Relaxed structures from a DFT study of an ordered monolayer of the alcohol C12H26O (R-OH → RO* + ½ H2, R = dodecyl) on bare Ru(0001)

They can include metastable forms, forms that only their symmetry keeps from distorting, and reference structures, such as a clean host or a free molecule. Many lattices were held, and may come from another functional. Learned potentials proposed many of the starting structures, and made any amorphous part.

A slab (12 C, 25 H, 1 O and 12 Ru atoms), relaxed in rev-vdW-DF2 with the first 6 atoms held:
50
Lattice="-4.0455 -2.3357 0 0 -4.6713 0 0 0 42" pbc="T T F"
Ru -2.697 -3.114 1
Ru 0 -3.114 1
Ru -1.349 -0.779 1
Ru -1.349 -3.893 3.126
Ru -2.697 -1.557 3.126
Ru 0 -1.557 3.126
Ru -2.688 -3.123 5.271
Ru 0 -3.108 5.272
Ru -1.353 -0.784 5.268
Ru -4.044 -3.869 7.349
Ru -1.326 -3.907 7.348
Ru -2.732 -1.583 7.336
O -4.022 -6.987 8.907
C -3.709 -6.795 10.289
H -3.609 -5.704 10.458
H -2.719 -2.585 10.472
H -1.683 -4.588 11.037
H -0.795 -1.458 11.052
C -0.695 -5.043 11.238
C -0.255 -4.773 12.678
H -0.126 -3.681 12.812
H -3.294 -2.874 12.833
H -2.2 -4.862 13.639
H -1.304 -1.717 13.682
C -1.187 -5.29 13.773
C -0.657 -4.938 15.162
H -0.529 -3.838 15.228
H -3.684 -3.025 15.276
H -2.542 -4.982 16.236
C -1.523 -5.408 16.33
H -1.648 -1.836 16.284
C -0.923 -5.015 17.68
H -0.793 -3.914 17.712
H -3.946 -3.1 17.756
H -2.758 -5.035 18.839
C -1.735 -5.459 18.896
H -1.863 -1.888 18.875
C -1.078 -5.046 20.213
H -0.944 -3.946 20.224
H -0.054 -0.799 20.252
H -2.871 -5.056 21.433
C -1.845 -5.476 21.462
H -1.971 -1.905 21.457
C -1.156 -5.051 22.759
H -1.029 -3.951 22.758
H -0.132 -0.799 22.777
C -1.912 -5.484 24.015
H -2.93 -5.058 24.033
H -2.013 -1.91 24.058
H -1.397 -5.159 24.932

A slab (12 C, 25 H, 1 O and 12 Ru atoms), relaxed in rev-vdW-DF2 with the first 6 atoms held:
50
Lattice="-4.0455 -2.3357 0 0 -4.6713 0 0 0 42" pbc="T T F"
Ru -2.697 -3.114 1
Ru 0 -3.114 1
Ru -1.349 -0.779 1
Ru -1.349 -3.893 3.126
Ru -2.697 -1.557 3.126
Ru 0 -1.557 3.126
Ru -2.694 -3.116 5.227
Ru -4.043 -5.453 5.284
Ru -1.35 -0.781 5.283
Ru -4.015 -3.877 7.328
Ru -1.37 -3.884 7.342
Ru -2.696 -1.586 7.343
O -2.716 -3.167 8.883
C -2.937 -3.437 10.272
H -3.02 -4.536 10.378
H -3.915 -2.995 10.544
H -0.869 -3.308 10.846
H -1.789 -1.809 11.106
C -1.844 -2.911 11.183
H -2.216 -4.45 12.648
C -2.145 -3.345 12.619
H -3.151 -2.977 12.903
H -0.135 -3.281 13.435
C -1.143 -2.894 13.68
H -1.057 -1.79 13.676
H -1.637 -4.48 15.061
C -1.56 -3.374 15.071
H -2.585 -3.009 15.282
H -3.66 -5.669 16.031
C -0.638 -2.948 16.211
H -0.548 -1.844 16.225
H -1.243 -4.539 17.545
C -1.142 -3.436 17.569
H -2.167 -3.048 17.732
H -3.286 -5.777 18.614
C -0.264 -3.039 18.755
H -0.153 -1.937 18.782
H -0.942 -4.629 20.055
C -0.828 -3.527 20.089
H -1.854 -3.127 20.215
H -3.006 -5.887 21.189
C -4.031 -5.48 21.304
H -3.914 -4.379 21.341
H -0.702 -4.735 22.578
C -0.584 -3.635 22.622
H -1.608 -3.23 22.726
H -2.78 -6.009 23.78
C -3.798 -5.591 23.846
H -3.698 -4.496 23.935
H -0.208 -3.627 24.776

A slab (12 C, 25 H, 1 O and 12 Ru atoms), relaxed in rev-vdW-DF2 with the first 6 atoms held:
50
Lattice="-4.0455 -2.3357 0 0 -4.6713 0 0 0 42" pbc="T T F"
Ru -2.697 -3.114 1
Ru 0 -3.114 1
Ru -1.349 -0.779 1
Ru -1.349 -3.893 3.126
Ru -2.697 -1.557 3.126
Ru 0 -1.557 3.126
Ru -4.038 -5.451 5.275
Ru -2.698 -3.115 5.275
Ru -1.346 -0.788 5.269
Ru -4.041 -3.883 7.312
Ru -1.322 -3.894 7.326
Ru -2.68 -6.208 7.388
H -1.334 -4.241 9.301
O -2.351 -1.443 9.36
C -2.094 -4.864 9.925
H -3.011 -4.231 9.977
H -0.506 -0.927 11.159
C -1.439 -5.022 11.292
H -0.438 -3.117 11.41
H -2.115 -5.647 11.903
C -1.145 -3.715 12.012
H -2.07 -3.115 12.082
H -3.693 -2.218 13.326
C -0.576 -3.957 13.41
H -3.61 -4.396 13.662
H -1.282 -4.588 13.983
C -0.282 -2.696 14.214
H -1.208 -2.097 14.307
H -2.855 -5.945 15.505
C -3.782 -5.347 15.605
H -2.756 -3.475 15.963
H -0.456 -3.664 16.136
C -3.496 -4.123 16.469
H -0.373 -1.182 16.558
H -2.06 -5.075 17.779
C -2.993 -4.485 17.866
H -1.998 -2.612 18.284
H -3.725 -5.155 18.356
C -2.742 -3.277 18.763
H -3.674 -2.683 18.838
H -1.335 -4.241 20.096
C -2.267 -3.648 20.167
H -3.012 -4.314 20.642
H -1.274 -1.783 20.603
C -2.026 -2.444 21.072
H -2.954 -1.847 21.131
H -0.636 -3.408 22.454
C -1.573 -2.826 22.48
H -2.332 -3.446 22.985
H -1.396 -1.935 23.105

A slab (24 C, 50 H, 2 O and 28 Ru atoms), relaxed in rev-vdW-DF2 with the first 14 atoms held:
104
Lattice="-9.4395 2.3357 0 0 -4.6713 0 0 0 42" pbc="T T F"
Ru -5.394 -3.114 1
Ru -2.697 -3.114 1
Ru 0 -3.114 1
Ru -6.742 -0.779 1
Ru -4.045 -0.779 1
Ru -1.349 -0.779 1
Ru -8.091 1.557 1
Ru -1.349 -3.893 3.126
Ru -8.091 -1.557 3.126
Ru -5.394 -1.557 3.126
Ru -2.697 -1.557 3.126
Ru 0 -1.557 3.126
Ru -6.742 0.779 3.126
Ru -4.045 0.779 3.126
Ru -5.399 -3.114 5.291
Ru -2.697 -3.115 5.264
Ru -0.001 -3.12 5.281
Ru -6.745 -0.777 5.254
Ru -4.054 -0.778 5.263
Ru -1.331 -0.783 5.271
Ru -8.088 1.559 5.278
Ru -1.37 -3.887 7.349
Ru -5.396 -1.584 7.325
Ru -0.007 -1.551 7.318
Ru -2.696 -1.515 7.34
Ru -4.018 0.777 7.336
Ru -8.079 -1.53 7.376
Ru -6.769 0.728 7.365
O -2.704 0.005 8.885
O -7.482 -0.371 9.108
H -5.612 -1.372 9.345
C -6.445 -0.858 9.944
H -1.428 -1.818 10.199
C -2.685 -0.089 10.314
H -5.944 0.006 10.422
H -7.373 -2.729 10.476
H -3.624 -0.582 10.627
H -0.555 -0.325 10.589
H -2.679 -3.731 10.723
C -1.486 -0.885 10.798
C -6.899 -1.869 10.987
H -4.958 -2.805 11.159
H -7.668 -1.4 11.629
C -5.696 -2.315 11.826
H -0.406 -3.016 12.164
H -5.185 -1.419 12.231
C -1.607 -1.226 12.282
H -2.568 -1.749 12.458
H -6.545 0.522 12.621
H -8.943 0.758 12.652
C -0.466 -2.104 12.791
H -1.652 -0.297 12.884
C -6.023 1.424 12.993
H -4.068 0.497 13.091
H -6.735 -2.746 13.677
C -4.774 1.009 13.775
H -4.246 -2.753 14.125
H -8.902 -1.976 14.153
C -0.636 -2.5 14.256
H -1.61 -3.014 14.386
H -5.591 -0.806 14.629
H -7.985 -0.55 14.655
C -8.958 -1.063 14.779
H -0.693 -1.586 14.88
C -5.063 0.104 14.973
H -3.108 -0.824 15.055
C -3.804 -0.302 15.741
H -5.762 0.618 15.661
H -3.27 0.609 16.075
C -9.142 -1.462 16.242
H -7.96 1.4 16.152
H -0.677 -4.312 16.361
H -4.623 -2.103 16.62
H -7.055 -1.841 16.664
C -8.027 -2.359 16.777
H -9.205 -0.548 16.865
H -2.138 -2.127 17.021
C -4.087 -1.192 16.951
H -4.778 -0.667 17.639
C -2.823 -1.596 17.71
H -2.283 -0.684 18.03
H -7.013 0.12 18.172
C -8.224 1.913 18.239
H -9.192 1.385 18.345
H -3.639 -3.386 18.618
H -6.138 -3.105 18.69
C -7.104 1.034 18.792
C -3.09 -2.476 18.932
H -8.309 -1.846 18.859
H -1.153 -3.425 18.964
H -3.764 -1.942 19.631
C -1.813 -2.883 19.667
H -1.26 -1.972 19.962
H -6.016 -1.12 20.222
H -8.259 0.07 20.345
C -7.312 0.634 20.253
H -2.627 0.011 20.638
C -6.157 -0.197 20.81
H -5.211 0.368 20.773
C -2.07 -3.746 20.901
H -7.442 1.547 20.864
H -1.128 -4.055 21.384
H -2.666 -3.198 21.65
H -6.332 -0.491 21.857

A slab (24 C, 50 H, 2 O and 28 Ru atoms), relaxed in rev-vdW-DF2 with the first 14 atoms held:
104
Lattice="-9.4395 2.3357 0 0 -4.6713 0 0 0 42" pbc="T T F"
Ru -5.394 -3.114 1
Ru -2.697 -3.114 1
Ru 0 -3.114 1
Ru -6.742 -0.779 1
Ru -4.045 -0.779 1
Ru -1.349 -0.779 1
Ru -8.091 1.557 1
Ru -1.349 -3.893 3.126
Ru -8.091 -1.557 3.126
Ru -5.394 -1.557 3.126
Ru -2.697 -1.557 3.126
Ru 0 -1.557 3.126
Ru -6.742 0.779 3.126
Ru -4.045 0.779 3.126
Ru -5.393 -3.116 5.288
Ru -2.705 -3.111 5.273
Ru -9.436 -0.781 5.271
Ru -6.741 -0.777 5.255
Ru -4.04 -0.78 5.265
Ru -1.338 -0.789 5.269
Ru -8.083 1.553 5.275
Ru -1.319 -3.861 7.307
Ru -5.39 -1.589 7.311
Ru -0.012 -1.528 7.314
Ru -8.094 -1.52 7.372
Ru -2.695 -1.498 7.375
Ru -6.756 0.707 7.367
Ru -4.017 0.721 7.363
O -7.482 -0.405 9.101
O -3.301 -0.354 9.103
H -1.659 -3.661 9.315
H -5.734 -1.607 9.357
C -6.585 -1.123 9.947
C -2.364 0.341 9.92
H -0.851 -1.173 10.139
H -7.134 -1.983 10.381
H -2.932 -3.598 10.531
H -5.329 0.513 10.55
C -1.498 -0.548 10.789
C -5.94 -0.276 11.027
H -0.006 -3.687 11.126
H -4.345 -1.699 11.308
H -2.14 -1.238 11.367
H -6.733 0.224 11.614
C -0.645 -4.363 11.729
C -5.079 -1.158 11.936
H -8.482 1.244 12.087
H -1.311 -3.705 12.324
H -5.717 -1.936 12.402
H -3.683 0.369 12.578
C -9.216 1.824 12.68
C -4.341 -0.395 13.034
H -0.403 -1.262 13.2
H -7.867 -1.233 13.204
H -2.807 -1.899 13.328
H -5.069 0.167 13.65
C -8.486 -1.994 13.717
C -3.513 -1.304 13.942
H -6.853 1.308 14.067
H -9.231 -1.424 14.309
H -4.179 -2.044 14.429
H -2.081 0.211 14.52
C -7.609 1.857 14.661
C -2.732 -0.539 15.008
H -6.292 -1.194 15.237
H -8.225 1.079 15.153
H -1.163 -2.005 15.285
H -3.439 0.04 15.635
C -6.903 -1.978 15.726
C -1.886 -1.439 15.906
H -5.266 -3.354 16.053
H -7.659 -1.436 16.329
H -2.535 -2.2 16.38
H -0.489 0.099 16.516
C -6.019 -2.808 16.656
C -1.132 -0.668 16.988
H -6.633 1.082 17.145
H -4.692 -1.198 17.234
H -8.969 0.245 17.276
H -1.861 -0.107 17.607
C -5.306 -1.978 17.723
C -0.284 -1.56 17.892
H -3.672 -3.358 18.059
H -0.921 -2.35 18.332
H -6.061 -1.433 18.324
H -8.403 -2.32 18.568
C -4.427 -2.809 18.656
C -9.017 1.542 19.008
H -5.043 1.085 19.148
H -3.086 -1.212 19.225
H -7.388 0.146 19.258
H -0.335 -0.288 19.639
C -3.716 -1.974 19.721
C -8.135 0.661 19.892
H -2.101 -3.387 20.114
H -4.47 -1.41 20.302
H -8.753 -0.14 20.339
H -6.792 -2.43 20.571
C -2.862 -2.815 20.669
C -7.423 1.442 20.995
H -3.482 -3.541 21.221
H -2.337 -2.189 21.408
H -6.776 0.79 21.603
H -8.149 1.92 21.673

A slab (24 C, 50 H, 2 O and 28 Ru atoms), relaxed in rev-vdW-DF2 with the first 14 atoms held:
104
Lattice="-9.4395 2.3357 0 0 -4.6713 0 0 0 42" pbc="T T F"
Ru -5.394 -3.114 1
Ru -2.697 -3.114 1
Ru 0 -3.114 1
Ru -6.742 -0.779 1
Ru -4.045 -0.779 1
Ru -1.349 -0.779 1
Ru -8.091 1.557 1
Ru -1.349 -3.893 3.126
Ru -8.091 -1.557 3.126
Ru -5.394 -1.557 3.126
Ru -2.697 -1.557 3.126
Ru 0 -1.557 3.126
Ru -6.742 0.779 3.126
Ru -4.045 0.779 3.126
Ru -8.09 1.551 5.232
Ru -5.405 -3.127 5.271
Ru -2.688 -3.12 5.262
Ru -0.004 -3.112 5.279
Ru -6.739 -0.77 5.295
Ru -4.04 -0.777 5.266
Ru -1.346 -0.788 5.288
Ru -1.356 -3.892 7.326
Ru -8.096 -1.614 7.33
Ru -5.348 -1.55 7.331
Ru -4.05 0.825 7.346
Ru -2.693 -1.557 7.356
Ru -0.008 -1.571 7.37
Ru -6.775 0.768 7.357
O -4.065 -2.316 8.885
O -8.142 1.57 8.889
C -4.104 -2.376 10.313
H -9.331 -2.201 10.285
H -2.826 0.585 10.287
C -8.375 1.911 10.271
H -5.044 -2.884 10.599
H -1.981 -2.564 10.616
H -7.562 -2.076 10.568
H -4.135 -1.337 10.7
H -8.97 -0.105 10.675
C -2.902 -3.133 10.849
H -6.502 -0.242 11.056
C -8.459 0.716 11.209
C -7.134 0.248 11.823
H -9.132 1.006 12.037
H -6.568 1.136 12.164
C -3.013 -3.416 12.346
H -1.822 -0.539 12.255
H -3.974 0.743 12.549
H -0.905 -3.765 12.702
H -7.917 -1.575 12.712
H -3.045 -2.467 12.915
C -1.869 0.386 12.864
H -5.405 -1.629 13.047
C -7.356 -0.674 13.025
C -6.08 -1.103 13.75
H -8.015 -0.155 13.748
H -5.529 -0.203 14.085
H -0.846 -1.802 14.231
C -2.013 0.015 14.338
H -2.986 -0.492 14.493
H -6.894 -2.912 14.617
H -9.356 1.958 14.716
H -2.051 -3.734 14.95
C -0.891 -0.886 14.852
C -6.366 -2 14.957
H -4.409 -2.923 15.072
H -7.07 -1.48 15.636
C -5.119 -2.403 15.744
H -4.594 -1.491 16.092
H -9.323 -0.756 16.218
C -1.062 -1.28 16.318
H -2.038 -1.789 16.445
H -5.944 0.459 16.601
H -8.415 0.668 16.743
C -9.389 0.153 16.849
C -5.427 -3.296 16.947
H -1.116 -0.365 16.94
H -3.472 0.457 17.085
H -6.144 -2.777 17.613
C -4.184 0.985 17.748
H -3.663 -2.768 18.083
H -8.394 -2.051 18.239
C -0.16 -2.59 18.307
H -1.132 -3.113 18.401
H -5.016 -0.808 18.635
H -7.522 -0.615 18.789
H -0.246 -1.68 18.931
C -8.492 -1.144 18.868
C -4.488 0.109 18.964
H -2.547 -0.828 19.084
H -5.193 0.642 19.633
C -3.238 -0.282 19.752
H -2.703 0.635 20.06
C -8.729 -1.558 20.321
H -7.444 1.351 20.301
H -0.241 -4.454 20.389
H -4.08 -2.054 20.709
C -7.589 -2.4 20.891
H -6.639 -1.841 20.872
H -8.867 -0.651 20.938
C -3.543 -1.131 20.986
H -2.622 -1.426 21.515
H -4.178 -0.579 21.699
H -7.783 -2.697 21.933

A slab (12 C, 25 H, 1 O and 16 Ru atoms), relaxed in rev-vdW-DF2 with the first 8 atoms held:
54
Lattice="2.697 4.6713 0 -2.697 4.6713 0 0 0 42" pbc="T T F"
Ru 0 1.557 1
Ru -1.348 3.893 1
Ru 1.348 3.893 1
Ru 0 6.228 1
Ru 0 3.114 3.126
Ru -1.349 5.45 3.126
Ru 1.348 5.45 3.126
Ru 0 7.786 3.126
Ru -0.011 1.567 5.294
Ru -1.351 3.884 5.263
Ru 1.346 3.894 5.261
Ru 0.004 6.232 5.263
Ru -1.377 5.457 7.303
Ru 0.011 7.77 7.305
Ru 0.031 3.172 7.373
Ru 1.314 5.402 7.361
O 0.682 4.318 9.106
H -1.256 5.14 9.423
H 0.394 6.93 9.848
C -0.287 4.901 9.976
C 0.201 6.174 10.642
H -0.578 4.136 10.723
H 0.909 2.186 11.131
H 1.174 5.981 11.131
H -0.301 8.803 11.496
C -0.817 6.714 11.645
C -0.386 8.033 12.286
H -0.99 5.96 12.437
H 0.629 7.917 12.717
H 0.338 3.952 12.956
H 1.842 5.947 13.277
C 1.355 3.838 13.381
C 1.776 5.15 14.042
H 1.27 3.051 14.155
H 0.103 0.37 14.45
H -0.198 5.671 14.761
H -1.456 3.046 15.017
C 0.833 5.596 15.16
C 1.226 6.93 15.795
H 0.795 4.813 15.942
H -0.431 2.19 16.173
H -0.739 7.411 16.568
H -2.032 4.815 16.792
C 0.304 7.355 16.938
C -2.007 4.024 17.565
H 0.304 6.571 17.719
H -0.955 3.976 17.912
H 1.441 4.476 18.393
H 0.151 1.909 18.611
C 2.492 4.429 18.738
C 0.195 1.098 19.356
H -0.174 8.309 19.509
H -1.469 5.733 19.742
H -0.466 1.374 20.193

A slab (12 C, 25 H, 1 O and 16 Ru atoms), relaxed in rev-vdW-DF2 with the first 8 atoms held:
54
Lattice="-5.394 0 0 0 -4.6713 0 0 0 42" pbc="T T F"
Ru -2.697 -3.114 1
Ru 0 -3.114 1
Ru -4.045 -0.779 1
Ru -1.349 -0.779 1
Ru -4.045 -3.893 3.126
Ru -1.349 -3.893 3.126
Ru -2.697 -1.557 3.126
Ru 0 -1.557 3.126
Ru -0.001 -3.113 5.224
Ru -2.697 -3.131 5.284
Ru -4.047 -0.775 5.276
Ru -1.348 -0.774 5.277
Ru -0.002 -1.599 7.329
Ru -2.695 -1.523 7.314
Ru -4.052 -3.903 7.355
Ru -1.345 -3.9 7.36
O -0.002 -3.115 8.867
H -3.698 -1.638 10.022
C -5.379 -2.929 10.295
H -0.79 -2.209 10.533
H -3.28 -3.222 10.707
H -0.232 -3.901 10.765
C -4.027 -2.407 10.754
H -2.273 -0.631 11.831
C -4.075 -1.78 12.148
H -4.788 -0.933 12.138
C -2.708 -1.28 12.618
H -2.017 -2.14 12.72
H -4.475 -2.505 12.885
H -0.912 -4.097 13.622
H -3.43 -4.303 13.817
C -2.761 -0.506 13.934
C -1.39 -0.033 14.417
H -0.729 -0.909 14.566
H -3.226 -1.138 14.717
H -4.974 -2.835 15.42
H -2.098 -3.001 15.551
C -1.45 -3.886 15.707
C -0.08 -3.432 16.209
H -4.829 -4.317 16.37
H -1.948 -4.486 16.495
H -3.675 -1.549 17.23
H -0.792 -1.725 17.334
C -0.149 -2.611 17.497
C -4.175 -2.16 18.009
H -3.527 -3.045 18.158
H -0.653 -3.208 18.282
H -2.357 -0.293 19.059
H -4.893 -0.475 19.158
C -4.246 -1.359 19.31
C -2.872 -0.913 19.812
H -2.225 -1.781 20.021
H -4.744 -1.971 20.085
H -2.949 -0.32 20.737

A slab (12 C, 25 H, 1 O and 16 Ru atoms), relaxed in rev-vdW-DF2 with the first 8 atoms held:
54
Lattice="-5.394 0 0 0 -4.6713 0 0 0 42" pbc="T T F"
Ru -2.697 -3.114 1
Ru 0 -3.114 1
Ru -4.045 -0.779 1
Ru -1.349 -0.779 1
Ru -4.045 -3.893 3.126
Ru -1.349 -3.893 3.126
Ru -2.697 -1.557 3.126
Ru 0 -1.557 3.126
Ru -4.048 -0.78 5.243
Ru -2.706 -3.118 5.279
Ru -0.001 -3.117 5.27
Ru -1.349 -0.787 5.265
Ru -1.374 -3.881 7.308
Ru -2.677 -1.574 7.316
Ru -4.068 -3.951 7.358
Ru -5.387 -1.515 7.371
O -4.801 -0.33 9.084
H -3.123 -1.587 9.397
H -2.464 -3.945 10.001
C -3.845 -0.913 9.968
C -3.021 -4.567 10.733
H -4.383 -1.604 10.65
H -1.426 -1.301 11.1
H -3.694 -3.888 11.288
H -0.513 -3.737 11.687
C -2.043 -0.588 11.681
C -1.125 -4.29 12.426
H -2.608 -1.194 12.416
H -5.01 -1.093 12.91
H -1.734 -3.529 12.951
C -0.223 -0.329 13.434
H -4.04 -3.513 13.515
H -0.856 -0.892 14.149
C -4.691 -4.069 14.217
H -5.294 -3.301 14.74
H -3.243 -0.928 14.71
C -3.825 -0.144 15.232
H -2.198 -3.389 15.309
H -4.482 -0.684 15.942
C -2.87 -3.915 16.015
H -3.447 -3.121 16.528
H -1.466 -0.809 16.525
C -2.032 -0.008 17.04
H -0.379 -3.283 17.121
H -2.707 -0.527 17.748
C -1.062 -3.798 17.825
H -1.625 -2.995 18.339
H -5.074 -0.707 18.337
C -0.238 -4.575 18.853
H -3.968 -3.167 18.96
C -4.661 -3.693 19.638
H -0.924 -0.416 19.553
H -5.202 -2.927 20.217
H -4.055 -4.284 20.344
